Relaxed point defects in In3AlAs4 (P-43m)

Each is one defect in a periodic cell, named by the atoms that it adds and removes. Nearby atoms may have rearranged, and its site needn't be the most stable one. Unless it was free, the lattice is the bulk crystal's, which may come from another functional.

P in place of one Al atom (Al5As24In18P, charge -1, atomic moments summing to 0.5 μB), relaxed in HSE06:
48
Lattice="-5.9717 -5.9717 5.9717 -5.9717 5.9717 5.9717 -5.9717 0 -11.9433" pbc="T T T"
In -8.904 0.029 -8.984
As -10.46 -1.408 -7.404
As -7.362 1.47 -7.427
As -10.511 4.428 -7.394
Al -5.974 0.007 -5.988
In -8.919 2.942 -5.908
In -9.038 -3.014 -5.842
As -10.672 -4.643 -4.675
As -4.547 1.435 -4.553
As -13.39 -1.411 -4.488
As -7.39 -1.42 -4.545
As -10.514 1.396 -4.524
As -13.362 4.392 -4.487
In -11.828 -3.001 -3.048
In -5.965 -2.968 -2.98
In -8.94 -0.016 -2.97
In -2.943 0.071 -2.966
In -14.97 0.044 -2.943
In -11.878 2.928 -2.895
As -10.526 -1.405 -1.415
As -4.501 -1.428 -1.448
As -13.416 1.454 -1.368
As -7.397 1.459 -1.447
As -10.47 4.582 -1.436
Al -5.958 -0.001 -0.058
In -8.968 -2.979 -0.01
Al -11.976 -0.002 0.016
In -8.958 2.998 0.008
As -7.409 -1.387 1.38
As -10.526 1.439 1.429
As -4.503 1.4 1.363
As -7.404 4.534 1.449
As -13.409 -1.391 1.474
In -15.008 0.158 2.921
In -5.942 2.924 2.935
In -11.938 -2.963 2.966
In -5.969 -2.892 2.959
In -8.964 0 2.971
As -7.373 -4.436 4.515
As -10.533 -1.402 4.539
As -13.38 1.444 4.538
As -7.399 1.413 4.521
P -6.643 5.194 5.341
In -8.945 -2.934 5.955
Al -11.983 -0.006 5.976
Al -5.988 -0.021 5.963
In -8.975 2.93 5.976
As -10.569 1.418 7.417

W in place of one In atom (Al6As24In17W, charge +1, atomic moments summing to 1.7 μB), relaxed in r2SCAN+rVV10:
48
Lattice="-5.9717 -5.9717 5.9717 -5.9717 5.9717 5.9717 -5.9717 0 -11.9433" pbc="T T T"
As -7.317 1.52 -7.484
In -8.961 -2.96 -5.981
Al -11.911 -0.004 -5.968
Al -5.932 0.021 -5.984
In -8.951 3.012 -5.964
As -7.386 -1.413 -4.573
As -10.601 -4.446 -4.454
As -13.281 -1.513 -4.461
As -10.498 1.432 -4.546
As -4.539 1.445 -4.529
W -11.945 -2.977 -2.982
In -14.926 -0.015 -2.961
In -8.952 -0.016 -3.011
In -2.983 -0.006 -2.987
In -11.938 2.994 -2.986
In -5.978 2.985 -2.965
As -10.605 -1.51 -1.509
As -16.497 -1.408 -1.396
As -4.539 -1.434 -1.436
As -13.382 1.437 -1.424
As -7.416 1.406 -1.431
As -10.505 4.535 -1.423
In -8.954 -3.01 -0.012
Al -11.972 -0.002 -0.002
Al -5.97 -0.008 -0.005
Al -0.039 0.024 0.014
In -8.946 2.974 0.006
As -13.38 -1.412 1.449
As -7.411 -1.434 1.411
As -10.503 1.403 1.411
As -4.56 1.435 1.439
As -7.398 4.534 1.437
In -5.958 -2.989 2.961
In -14.94 0.016 3.013
In -8.955 -0.017 2.987
In -2.971 0.013 2.958
In -11.926 2.986 2.957
In -5.979 2.987 3.015
As -7.399 -4.526 4.528
As -4.533 -1.414 4.525
As -13.35 1.436 4.532
As -10.502 -1.432 4.561
As -7.403 1.402 4.559
In -8.958 -3.01 5.98
Al -11.944 -0.007 5.979
In -8.963 2.974 5.962
As -10.492 1.405 7.4
As -7.405 4.532 7.395

W in place of one In atom (Al6As24In17W, charge -1), relaxed in r2SCAN+rVV10:
48
Lattice="-5.9717 -5.9717 5.9717 -5.9717 5.9717 5.9717 -5.9717 0 -11.9433" pbc="T T T"
In -8.939 0.013 -8.941
As -7.317 1.517 -7.499
Al -11.952 -5.96 -5.959
In -8.999 -2.997 -5.965
Al -11.953 -0.017 -5.954
Al -5.985 0.012 -6
In -8.934 2.975 -5.989
As -7.416 -1.419 -4.57
As -10.516 1.433 -4.555
As -10.629 -4.449 -4.458
As -13.27 -1.536 -4.453
As -4.545 1.421 -4.548
W -11.96 -2.996 -2.997
In -14.903 -0.04 -3.004
In -9.005 -0.043 -2.985
In -2.997 -0.014 -2.996
In -11.954 2.985 -2.992
In -5.985 2.976 -2.997
As -10.646 -1.544 -1.543
As -16.488 -1.419 -1.414
As -4.56 -1.447 -1.443
As -13.392 1.432 -1.429
As -7.423 1.406 -1.449
As -10.518 4.535 -1.432
In -8.999 -2.978 -0.046
Al -11.951 -0.021 -0.038
Al -5.984 -0.007 -0.009
In -8.962 2.97 -0.01
As -13.379 -1.415 1.429
As -7.422 -1.446 1.406
As -10.523 1.406 1.411
As -4.546 1.413 1.416
As -7.4 4.524 1.428
In -5.98 -2.997 2.974
In -14.972 0.021 2.953
In -8.967 -0.018 2.976
In -11.973 2.973 2.959
In -5.955 2.975 2.993
As -7.417 -4.553 4.527
As -10.517 -1.446 4.545
As -4.56 -1.419 4.528
As -13.384 1.414 4.537
As -7.407 1.407 4.539
In -8.934 -2.977 5.993
Al -11.951 -0.006 5.965
In -8.969 2.97 5.962
As -10.511 1.409 7.4
As -7.418 4.532 7.39

W in place of one In atom (Al6As24In17W, charge -3), loosely relaxed in r2SCAN+rVV10:
48
Lattice="-5.9717 -5.9717 5.9717 -5.9717 5.9717 5.9717 -5.9717 0 -11.9433" pbc="T T T"
As -7.475 1.342 -7.311
Al -11.94 -5.906 -5.958
In -8.948 3.066 -6.002
In -9.014 -3.079 -5.94
Al -11.942 -0.038 -5.922
Al -5.958 -0.041 -5.938
As -7.433 -1.449 -4.551
As -10.48 1.437 -4.567
As -4.529 1.433 -4.559
As -10.708 -4.4 -4.394
As -13.132 -1.614 -4.387
In -2.986 -0.004 -3.003
In -11.933 2.95 -2.994
In -9.041 -0.084 -2.934
W -12.141 -3.201 -2.84
As -10.742 -1.655 -1.63
As -13.378 1.407 -1.456
As -7.396 1.436 -1.481
As -4.564 -1.43 -1.445
As -10.51 4.536 -1.44
In -9.019 -2.943 -0.113
Al -11.915 -0.056 -0.105
Al -5.973 0.044 -0.017
In -8.945 2.977 -0.028
As -13.352 -1.386 1.422
As -7.428 -1.41 1.367
As -10.528 1.413 1.383
As -4.528 1.452 1.416
As -7.38 4.535 1.415
In -14.991 0.049 2.908
In -8.945 0.04 2.949
In -11.923 -2.965 2.968
In -5.994 -2.96 2.966
In -3.002 -0.028 2.96
In -11.982 2.965 2.959
In -5.942 2.996 3.011
As -7.441 -4.521 4.527
As -10.48 -1.401 4.539
As -4.559 -1.443 4.548
As -13.385 1.401 4.537
As -7.389 1.417 4.55
In -8.886 -2.888 6.028
Al -11.93 0.017 5.956
In -8.966 2.996 5.951
As -10.518 1.444 7.398
As -7.391 4.535 7.379
In -8.867 -0.056 8.838
As -10.513 -1.343 10.495

W in place of one In atom (Al6As24In17W, charge -2, atomic moments summing to 0.6 μB), relaxed in r2SCAN+rVV10:
48
Lattice="-5.9717 -5.9717 5.9717 -5.9717 5.9717 5.9717 -5.9717 0 -11.9433" pbc="T T T"
In -8.948 0.009 -8.933
As -7.355 1.498 -7.455
Al -11.945 -5.951 -5.968
In -8.99 -3.013 -5.981
Al -5.994 0.013 -5.982
In -8.949 2.972 -5.98
Al -11.959 -0.033 -5.935
As -7.432 -1.419 -4.568
As -10.605 -4.448 -4.482
As -10.517 1.418 -4.544
As -4.54 1.425 -4.548
As -13.215 -1.582 -4.43
W -11.972 -3.085 -2.984
In -6.007 -2.986 -3.017
In -9.024 -0.066 -2.952
In -2.997 -0.011 -2.994
In -11.951 2.97 -2.992
As -10.686 -1.591 -1.573
As -7.415 1.425 -1.46
As -16.478 -1.409 -1.418
As -4.567 -1.436 -1.434
As -13.38 1.414 -1.445
As -10.525 4.546 -1.434
In -9.01 -2.965 -0.069
Al -11.937 -0.039 -0.06
Al -5.99 0.018 -0.005
In -8.963 2.979 -0.017
As -13.371 -1.417 1.415
As -7.435 -1.428 1.395
As -1.44 -1.431 1.42
As -10.531 1.415 1.404
As -4.547 1.422 1.425
As -7.397 4.534 1.419
In -14.967 0.019 2.937
In -11.942 -2.976 2.976
In -5.99 -2.979 2.97
In -8.966 0.012 2.974
In -5.954 2.989 3
As -7.424 -4.544 4.528
As -4.566 -1.422 4.538
As -13.383 1.415 4.531
As -7.401 1.416 4.547
As -10.503 -1.425 4.554
In -8.922 -2.955 6.013
Al -11.945 0.013 5.963
In -8.971 2.979 5.966
As -10.514 1.421 7.41
In -8.903 -0.065 8.902

W in place of one In atom (Al6As24In17W, atomic moments summing to 2.4 μB), relaxed in r2SCAN+rVV10:
48
Lattice="-5.9717 -5.9717 5.9717 -5.9717 5.9717 5.9717 -5.9717 0 -11.9433" pbc="T T T"
In -8.89 0.054 -8.963
As -7.322 1.539 -7.399
In -8.954 -2.983 -6.029
Al -11.918 -0.017 -5.985
Al -5.972 0.022 -5.942
In -8.96 2.986 -5.918
As -10.589 -4.445 -4.555
As -7.424 -1.432 -4.558
As -13.355 4.554 -4.558
As -13.231 -1.539 -4.501
As -10.522 1.408 -4.527
As -4.548 1.443 -4.51
W -11.928 -3.037 -2.986
In -5.981 -2.982 -2.997
In -14.871 -0.064 -3.005
In -9.008 -0.065 -2.968
In -2.984 -0.009 -2.988
In -11.941 2.991 -2.985
In -5.99 2.994 -2.955
As -10.654 -1.525 -1.46
As -16.458 -1.434 -1.418
As -4.545 -1.432 -1.429
As -13.361 1.412 -1.441
As -7.43 1.401 -1.436
As -10.528 4.558 -1.414
In -8.983 -2.987 0
Al -11.966 -0.009 0.023
Al -5.969 0.007 -0.001
In -8.956 2.988 -0.007
As -7.409 -1.422 1.416
As -10.511 1.429 1.424
As -4.529 1.436 1.427
As -7.394 4.534 1.431
As -13.401 -1.401 1.475
In -5.947 -2.979 2.955
In -8.955 0.006 2.987
In -14.988 0.052 2.99
In -5.957 2.985 2.998
As -7.392 -4.53 4.508
As -4.512 -1.399 4.498
As -13.382 1.439 4.544
As -10.505 -1.418 4.559
As -7.396 1.423 4.554
Al -5.972 -5.958 5.936
In -8.931 -2.989 5.969
Al -11.946 0.009 5.976
In -8.957 2.987 5.976
As -10.48 1.401 7.408

W in place of one In atom (Al6As24In17W, charge +2, atomic moments summing to 0.9 μB), relaxed in r2SCAN+rVV10:
48
Lattice="-5.9717 -5.9717 5.9717 -5.9717 5.9717 5.9717 -5.9717 0 -11.9433" pbc="T T T"
As -7.275 1.528 -7.498
In -8.94 -2.949 -5.985
Al -11.901 0.004 -5.979
Al -5.905 0.016 -5.979
In -8.97 3.026 -5.959
As -7.364 -1.417 -4.577
As -10.493 1.419 -4.544
As -4.538 1.46 -4.533
As -10.645 -4.437 -4.44
As -13.248 -1.518 -4.45
W -11.946 -2.973 -2.981
In -8.929 -0.021 -3.025
In -2.982 0.006 -2.986
In -11.938 2.99 -2.989
In -5.982 2.98 -2.957
In -14.952 -0.018 -2.944
As -10.637 -1.515 -1.519
As -4.533 -1.426 -1.435
As -13.384 1.427 -1.428
As -7.418 1.4 -1.427
As -10.503 4.534 -1.434
In -8.932 -3.022 -0.008
Al -11.981 0.006 0.01
Al -5.969 -0.011 -0.007
Al -0.066 0.021 0.009
In -8.942 2.977 0.004
As -13.377 -1.419 1.446
As -7.405 -1.43 1.41
As -10.497 1.4 1.405
As -7.405 4.542 1.435
As -4.574 1.439 1.45
In -2.987 0.007 2.945
In -5.953 -2.99 2.954
In -14.921 0.01 3.026
In -8.954 -0.021 2.987
In -11.901 2.987 2.956
In -6.005 2.987 3.014
As -7.4 -4.509 4.531
As -4.532 -1.421 4.531
As -13.335 1.443 4.522
As -10.506 -1.428 4.561
As -7.408 1.4 4.567
As -4.579 4.559 4.58
In -8.983 -3.023 5.976
Al -11.946 -0.011 5.979
In -8.969 2.977 5.963
As -10.492 1.4 7.396
As -7.408 4.531 7.404

W in place of one In atom (Al6As24In17W, charge +2, atomic moments summing to 0.9 μB), relaxed in HSE06:
48
Lattice="-5.9717 -5.9717 5.9717 -5.9717 5.9717 5.9717 -5.9717 0 -11.9433" pbc="T T T"
As -7.266 1.534 -7.506
As -10.5 -1.423 -7.413
In -8.941 -2.944 -5.978
Al -11.895 0.004 -5.977
Al -5.9 0.02 -5.983
In -8.968 3.032 -5.966
As -7.361 -1.414 -4.576
As -10.486 1.426 -4.544
As -4.538 1.462 -4.531
As -10.655 -4.43 -4.431
As -13.237 -1.525 -4.445
W -11.947 -2.972 -2.98
In -8.931 -0.024 -3.029
In -2.984 0.005 -2.986
In -11.938 2.99 -2.989
In -5.98 2.983 -2.955
In -14.949 -0.021 -2.941
As -10.648 -1.521 -1.525
As -4.531 -1.431 -1.437
As -13.391 1.432 -1.428
As -7.422 1.4 -1.432
As -10.501 4.531 -1.438
In -8.933 -3.027 -0.012
Al -11.988 0.005 0.007
Al -5.97 -0.013 -0.01
Al -0.07 0.024 0.013
In -8.944 2.975 0.004
As -13.381 -1.42 1.448
As -7.411 -1.432 1.408
As -10.5 1.399 1.406
As -4.575 1.438 1.45
As -7.407 4.538 1.438
In -2.988 0.009 2.941
In -5.954 -2.988 2.954
In -14.922 0.013 3.029
In -8.955 -0.019 2.986
In -11.904 2.986 2.956
In -6.003 2.987 3.015
As -7.4 -4.508 4.528
As -13.334 1.441 4.522
As -10.501 -1.429 4.564
As -7.405 1.399 4.566
As -4.582 4.563 4.578
In -8.98 -3.028 5.979
Al -11.944 -0.012 5.983
In -8.966 2.974 5.964
As -10.488 1.399 7.402
As -7.409 4.53 7.407

W in place of one In atom (Al6As24In17W, atomic moments summing to 2.5 μB), relaxed in HSE06:
48
Lattice="-5.9717 -5.9717 5.9717 -5.9717 5.9717 5.9717 -5.9717 0 -11.9433" pbc="T T T"
In -8.884 0.062 -8.96
As -7.313 1.544 -7.4
In -8.957 -2.978 -6.016
Al -11.915 -0.017 -5.984
Al -5.973 0.022 -5.945
In -8.956 2.99 -5.93
As -10.596 -4.449 -4.563
As -13.357 4.554 -4.552
As -13.233 -1.541 -4.512
As -7.423 -1.429 -4.548
As -10.515 1.415 -4.529
As -4.547 1.443 -4.51
W -11.92 -3.029 -2.989
In -5.982 -2.982 -2.991
In -14.862 -0.07 -3.007
In -9.02 -0.072 -2.964
In -2.985 -0.008 -2.987
In -11.941 2.99 -2.985
In -5.993 2.992 -2.958
As -10.658 -1.522 -1.44
As -16.461 -1.436 -1.43
As -4.541 -1.435 -1.428
As -13.369 1.418 -1.439
As -7.438 1.399 -1.442
As -10.526 4.559 -1.419
In -8.983 -2.986 0.002
Al -11.971 -0.004 0.029
Al -5.971 0.006 -0.003
In -8.959 2.987 -0.008
As -7.407 -1.426 1.42
As -10.513 1.432 1.431
As -4.526 1.434 1.424
As -7.398 4.533 1.432
As -13.407 -1.403 1.478
In -5.943 -2.979 2.958
In -8.955 0.002 2.987
In -14.992 0.061 2.987
In -5.957 2.981 2.991
As -7.392 -4.529 4.506
As -4.505 -1.399 4.497
As -13.384 1.439 4.547
As -7.394 1.422 4.549
As -10.506 -1.425 4.555
In -8.929 -2.991 5.967
Al -11.944 0.006 5.977
In -8.952 2.984 5.977
As -10.474 1.399 7.413
Al -11.945 0.01 11.905

W in place of one In atom (Al6As24In17W, charge +3), relaxed in HSE06:
48
Lattice="-5.9717 -5.9717 5.9717 -5.9717 5.9717 5.9717 -5.9717 0 -11.9433" pbc="T T T"
As -7.268 1.575 -7.529
In -8.921 -2.916 -6.005
Al -11.886 0.009 -5.992
Al -5.883 0.01 -5.968
In -8.989 3.06 -5.94
As -7.356 -1.412 -4.576
As -10.493 1.418 -4.545
As -4.542 1.466 -4.527
As -13.373 4.524 -4.537
As -10.65 -4.393 -4.409
As -13.246 -1.548 -4.415
W -11.942 -2.969 -2.981
In -8.909 -0.001 -3.043
In -2.981 -0.002 -2.986
In -11.937 2.985 -2.991
In -14.974 0.004 -2.923
In -5.979 2.976 -2.941
As -10.641 -1.54 -1.545
As -4.529 -1.429 -1.44
As -13.384 1.429 -1.428
As -7.423 1.402 -1.42
As -10.509 4.527 -1.438
In -8.912 -3.046 0.008
Al -11.997 0.01 0.021
Al -5.97 -0.018 -0.013
Al -0.087 0.012 -0.004
In -8.945 2.979 0.011
As -7.409 -1.428 1.408
As -10.488 1.391 1.401
As -7.408 4.539 1.44
As -13.377 -1.422 1.459
As -4.585 1.442 1.454
In -5.956 -2.993 2.938
In -3.002 -0.007 2.912
In -11.886 2.983 2.948
In -8.955 -0.03 2.987
In -6.021 2.979 3.019
In -14.903 -0.003 3.062
As -7.395 -4.502 4.525
As -4.533 -1.424 4.519
As -13.322 1.449 4.519
As -10.503 -1.429 4.564
As -7.418 1.39 4.571
As -4.59 4.561 4.576
In -9.002 -3.05 5.96
Al -11.945 -0.018 5.984
In -8.969 2.978 5.956
As -10.488 1.401 7.39

W in place of one In atom (Al6As24In17W, charge -1), relaxed in HSE06:
48
Lattice="-5.9717 -5.9717 5.9717 -5.9717 5.9717 5.9717 -5.9717 0 -11.9433" pbc="T T T"
In -8.934 0.017 -8.938
As -7.319 1.52 -7.497
Al -11.946 -5.956 -5.954
In -9 -3.001 -5.963
Al -11.958 -0.021 -5.951
Al -5.992 0.014 -6.003
In -8.935 2.971 -5.996
As -7.419 -1.421 -4.566
As -10.513 1.432 -4.556
As -4.546 1.423 -4.55
As -10.624 -4.446 -4.458
As -13.269 -1.538 -4.45
W -11.961 -3.005 -2.996
In -6 -2.994 -3.009
In -14.898 -0.044 -3.007
In -9.009 -0.047 -2.982
In -2.996 -0.009 -2.995
In -11.953 2.98 -2.993
In -5.984 2.98 -3
As -10.645 -1.545 -1.545
As -7.421 1.408 -1.455
As -16.488 -1.42 -1.419
As -4.556 -1.447 -1.44
As -13.392 1.432 -1.43
As -10.52 4.533 -1.434
In -9.005 -2.976 -0.052
Al -11.947 -0.024 -0.04
Al -5.984 -0.006 -0.007
In -8.965 2.968 -0.014
As -7.425 -1.451 1.408
As -13.384 -1.415 1.427
As -10.526 1.411 1.416
As -4.543 1.415 1.42
As -7.406 4.524 1.425
In -14.977 0.021 2.95
In -5.976 -2.993 2.978
In -8.968 -0.017 2.976
In -5.957 2.978 2.989
As -7.415 -4.549 4.53
As -10.513 -1.45 4.545
As -4.553 -1.417 4.53
As -13.389 1.416 4.533
As -7.406 1.411 4.534
In -8.929 -2.976 6
Al -11.953 -0.005 5.962
In -8.967 2.967 5.965
As -10.512 1.408 7.405
As -7.416 4.531 7.392

W in place of one In atom (Al6As24In17W, charge -3, atomic moments summing to 1.2 μB), relaxed in HSE06:
48
Lattice="-5.9717 -5.9717 5.9717 -5.9717 5.9717 5.9717 -5.9717 0 -11.9433" pbc="T T T"
As -7.396 -1.421 -10.496
In -8.913 0.037 -8.894
As -10.492 -1.416 -7.376
As -7.29 1.49 -7.439
Al -11.93 0.003 -5.954
Al -5.986 -0.011 -5.958
In -8.898 2.953 -5.993
Al -11.907 -5.938 -5.93
In -8.994 -3.053 -5.918
As -4.517 1.426 -4.56
As -13.266 -1.492 -4.503
As -7.413 -1.448 -4.532
As -10.484 1.423 -4.54
As -10.673 -4.392 -4.411
W -12.083 -3.008 -3.021
In -14.866 -0.038 -3.016
In -2.99 -0.004 -2.99
In -11.927 2.965 -2.98
In -9.023 -0.097 -2.926
As -10.719 -1.624 -1.61
As -7.392 1.424 -1.454
As -16.454 -1.409 -1.404
As -4.556 -1.431 -1.421
As -13.358 1.418 -1.417
As -10.503 4.555 -1.434
In -9.006 -2.914 -0.085
Al -11.912 -0.069 -0.064
Al -5.974 0.025 0.02
In -8.949 2.983 -0.021
As -13.366 -1.415 1.427
As -7.408 -1.416 1.434
As -10.518 1.416 1.408
As -4.515 1.434 1.439
As -7.384 4.545 1.422
In -14.977 0.062 2.913
In -11.924 -2.978 2.963
In -5.967 -2.955 3.007
In -8.944 0.034 2.989
In -11.962 2.965 2.983
In -5.93 3.014 2.994
As -7.395 -4.561 4.538
As -10.492 -1.424 4.547
As -13.384 1.416 4.547
As -7.383 1.461 4.542
In -8.903 -2.965 5.999
Al -11.926 0.023 5.963
In -8.954 2.999 5.99
As -10.511 1.44 7.427

W in place of one In atom (Al6As24In17W, charge -2, atomic moments summing to 0.6 μB), relaxed in HSE06:
48
Lattice="-5.9717 -5.9717 5.9717 -5.9717 5.9717 5.9717 -5.9717 0 -11.9433" pbc="T T T"
In -8.941 0.012 -8.928
As -7.351 1.503 -7.456
Al -11.937 -5.948 -5.966
In -8.997 -3.012 -5.974
Al -6.001 0.014 -5.984
In -8.943 2.972 -5.987
Al -11.964 -0.038 -5.93
As -7.433 -1.422 -4.561
As -10.605 -4.446 -4.482
As -10.514 1.421 -4.547
As -4.541 1.428 -4.549
As -13.215 -1.583 -4.424
W -11.971 -3.09 -2.987
In -6.006 -2.987 -3.013
In -14.868 -0.068 -3.041
In -9.032 -0.072 -2.953
In -2.997 -0.007 -2.994
In -11.951 2.966 -2.992
As -10.688 -1.591 -1.577
As -7.417 1.422 -1.463
As -16.477 -1.412 -1.426
As -4.564 -1.437 -1.434
As -13.384 1.418 -1.44
As -10.526 4.544 -1.436
In -9.018 -2.961 -0.075
Al -11.933 -0.042 -0.065
Al -5.99 0.017 -0.004
In -8.965 2.978 -0.021
As -13.373 -1.416 1.417
As -7.437 -1.434 1.398
As -1.438 -1.431 1.423
As -10.533 1.419 1.408
As -4.541 1.422 1.428
As -7.401 4.533 1.419
In -14.973 0.02 2.934
In -11.944 -2.977 2.975
In -5.987 -2.979 2.971
In -8.965 0.014 2.974
In -5.956 2.988 2.995
As -7.423 -4.541 4.529
As -4.564 -1.421 4.537
As -13.389 1.416 4.528
As -7.399 1.42 4.544
As -10.5 -1.429 4.551
In -8.917 -2.952 6.02
Al -11.946 0.014 5.96
In -8.968 2.979 5.969
As -10.513 1.42 7.411

V in place of one Al atom (Al5As24In18V, atomic moments summing to 1.8 μB), relaxed in r2SCAN+rVV10:
48
Lattice="-5.9717 -5.9717 5.9717 -5.9717 5.9717 5.9717 -5.9717 0 -11.9433" pbc="T T T"
As -7.397 1.432 -7.409
In -8.953 -2.979 -5.972
Al -5.971 0.003 -5.975
In -8.957 2.982 -5.98
As -10.514 -4.537 -4.54
As -7.398 -1.424 -4.542
As -10.512 1.433 -4.542
As -4.544 1.436 -4.546
In -11.94 -2.974 -2.984
In -5.968 -2.981 -2.987
In -8.956 0.003 -2.988
In -2.993 0.004 -2.992
In -11.943 2.984 -2.983
As -10.511 -1.42 -1.426
As -4.542 -1.426 -1.428
As -13.379 1.43 -1.431
As -7.4 1.433 -1.433
As -10.512 4.547 -1.431
In -8.958 -2.985 -0.004
Al -11.947 0.005 0.002
Al -5.97 0.006 -0.002
V -0.007 0.007 0.005
In -8.959 2.985 -0.003
As -13.374 -1.429 1.426
As -7.405 -1.423 1.423
As -1.435 -1.433 1.43
As -10.514 1.432 1.431
As -4.538 1.431 1.429
As -7.405 4.545 1.428
In -11.946 -2.981 2.983
In -5.975 -2.974 2.98
In -14.923 0.003 2.987
In -8.958 0.001 2.984
In -2.992 -0.005 2.992
In -5.972 2.988 2.981
As -7.402 -4.537 4.537
As -10.519 -1.422 4.539
As -4.546 -1.428 4.547
As -13.371 1.435 4.541
As -7.402 1.433 4.538
As -4.548 4.547 4.547
In -8.964 -2.979 5.966
Al -11.946 0.002 5.974
Al -5.974 0.007 5.972
In -8.962 2.978 5.974
As -7.401 -1.427 7.397
As -10.52 1.43 7.409
In -8.955 -0.005 8.95

V in place of one Al atom (Al5As24In18V, charge -2, atomic moments summing to 3 μB), relaxed in r2SCAN+rVV10:
48
Lattice="-5.9717 -5.9717 5.9717 -5.9717 5.9717 5.9717 -5.9717 0 -11.9433" pbc="T T T"
As -7.419 -1.41 -10.49
As -7.42 1.416 -7.432
Al -5.981 0.011 -6.013
In -8.959 3.011 -6.026
In -8.974 -3.026 -5.929
As -7.396 -1.41 -4.559
As -10.525 1.466 -4.555
As -4.572 1.459 -4.594
As -10.492 -4.589 -4.517
In -11.895 -3.021 -2.997
In -5.977 -2.959 -2.977
In -14.891 -0.078 -3.002
In -8.971 0.024 -3.016
In -3.008 0.047 -3.031
In -12.002 2.997 -2.979
As -10.523 -1.392 -1.43
As -4.53 -1.415 -1.441
As -13.383 1.404 -1.419
As -7.399 1.437 -1.449
As -10.507 4.538 -1.437
In -8.959 -2.935 0
Al -11.955 0.007 0.021
Al -5.963 0.011 -0.019
V -0.015 -0.003 -0.005
In -8.962 2.983 -0.004
As -13.385 -1.421 1.44
As -7.392 -1.39 1.428
As -10.519 1.438 1.447
As -4.532 1.408 1.42
As -7.408 4.533 1.432
In -11.937 -2.962 2.977
In -6.012 -3.017 2.989
In -3.023 -0.073 3.002
In -14.903 0.049 3.022
In -8.943 0.027 3.012
In -5.915 3.001 2.982
As -7.428 -4.575 4.503
As -4.577 -1.469 4.575
As -10.522 -1.403 4.555
As -13.346 1.462 4.593
As -7.391 1.467 4.556
In -8.948 -3.02 5.923
Al -11.939 0.013 6.011
Al -5.974 -0.005 5.972
In -8.961 3.012 6.025
As -7.366 -1.474 7.367
As -10.493 1.413 7.43
As -10.501 -1.402 10.497

V in place of one Al atom (Al5As24In18V, charge -4, atomic moments summing to 3.1 μB), loosely relaxed in r2SCAN+rVV10:
48
Lattice="-5.9717 -5.9717 5.9717 -5.9717 5.9717 5.9717 -5.9717 0 -11.9433" pbc="T T T"
As -7.382 1.362 -7.49
As -10.553 -1.464 -7.348
In -8.922 2.99 -6.112
Al -11.939 -0.011 -5.95
Al -5.957 0.023 -6.037
In -8.963 -2.987 -5.897
As -10.479 -4.611 -4.563
As -13.319 -1.475 -4.556
As -4.549 1.441 -4.605
As -10.52 1.492 -4.575
As -7.383 -1.348 -4.549
In -11.845 -3.034 -3.02
In -6.003 -2.945 -2.973
In -14.9 -0.122 -2.956
In -2.977 0.047 -3.001
In -9.001 0.052 -3.01
In -12.017 3 -2.995
As -7.385 1.434 -1.451
As -10.54 -1.374 -1.41
As -4.523 -1.439 -1.428
As -13.391 1.407 -1.399
As -10.506 4.521 -1.448
In -8.959 -2.918 0.004
Al -11.99 -0.005 0.035
Al -5.955 0.013 -0.028
V -0.049 0.01 0.02
In -8.966 2.958 -0.008
As -13.39 -1.47 1.435
As -1.466 -1.446 1.412
As -7.41 -1.346 1.418
As -4.518 1.408 1.393
As -10.557 1.454 1.448
As -7.41 4.51 1.43
In -11.9 -2.977 2.979
In -6.025 -2.979 2.976
In -3.024 -0.117 2.968
In -14.897 0.041 3.005
In -8.946 0.089 3.005
In -5.887 2.997 2.988
As -7.407 -4.545 4.53
As -10.529 -1.356 4.549
As -13.351 1.471 4.612
As -7.379 1.472 4.569
In -8.943 -2.975 5.91
Al -11.95 0.019 6.023
In -8.999 2.947 6.05
As -10.522 1.364 7.476
As -10.553 -1.389 10.549

V in place of one Al atom (Al5As24In18V, charge -3, atomic moments summing to 3.5 μB), relaxed in r2SCAN+rVV10:
48
Lattice="-5.9717 -5.9717 5.9717 -5.9717 5.9717 5.9717 -5.9717 0 -11.9433" pbc="T T T"
As -7.378 1.385 -7.462
As -10.524 4.544 -7.383
In -8.946 2.964 -6.067
V -11.943 -5.966 -5.97
Al -5.95 0.016 -6.016
In -8.975 -2.992 -5.912
As -13.348 -1.46 -4.561
As -10.525 1.461 -4.556
As -4.547 1.459 -4.583
As -10.505 -4.564 -4.544
As -7.375 -1.379 -4.55
In -11.873 -2.998 -3.003
In -5.98 -2.95 -2.967
In -14.924 -0.091 -2.964
In -8.972 0.036 -3.008
In -2.976 0.047 -2.996
In -12.031 2.978 -2.988
As -7.386 1.445 -1.45
As -10.51 4.521 -1.452
As -10.53 -1.364 -1.41
As -4.512 -1.435 -1.427
As -13.406 1.403 -1.394
In -8.961 -2.916 0.001
Al -11.975 0.014 0.034
Al -5.946 0.012 -0.036
In -8.961 2.981 -0.004
As -13.404 -1.438 1.424
As -7.389 -1.364 1.41
As -10.534 1.447 1.447
As -4.509 1.4 1.39
As -7.405 4.514 1.447
In -11.938 -2.952 2.965
In -6.042 -2.996 3
In -2.992 -0.094 2.961
In -8.948 0.037 3.005
In -14.929 0.051 2.992
In -5.883 2.973 2.983
As -7.405 -4.566 4.543
As -10.545 -1.378 4.548
As -4.57 -1.457 4.562
As -13.368 1.464 4.588
As -7.394 1.46 4.555
In -8.942 -2.991 5.905
Al -11.969 0.015 6.016
Al -5.976 -0.012 5.973
In -8.973 2.964 6.06
As -7.396 4.541 7.379
As -10.539 1.388 7.459
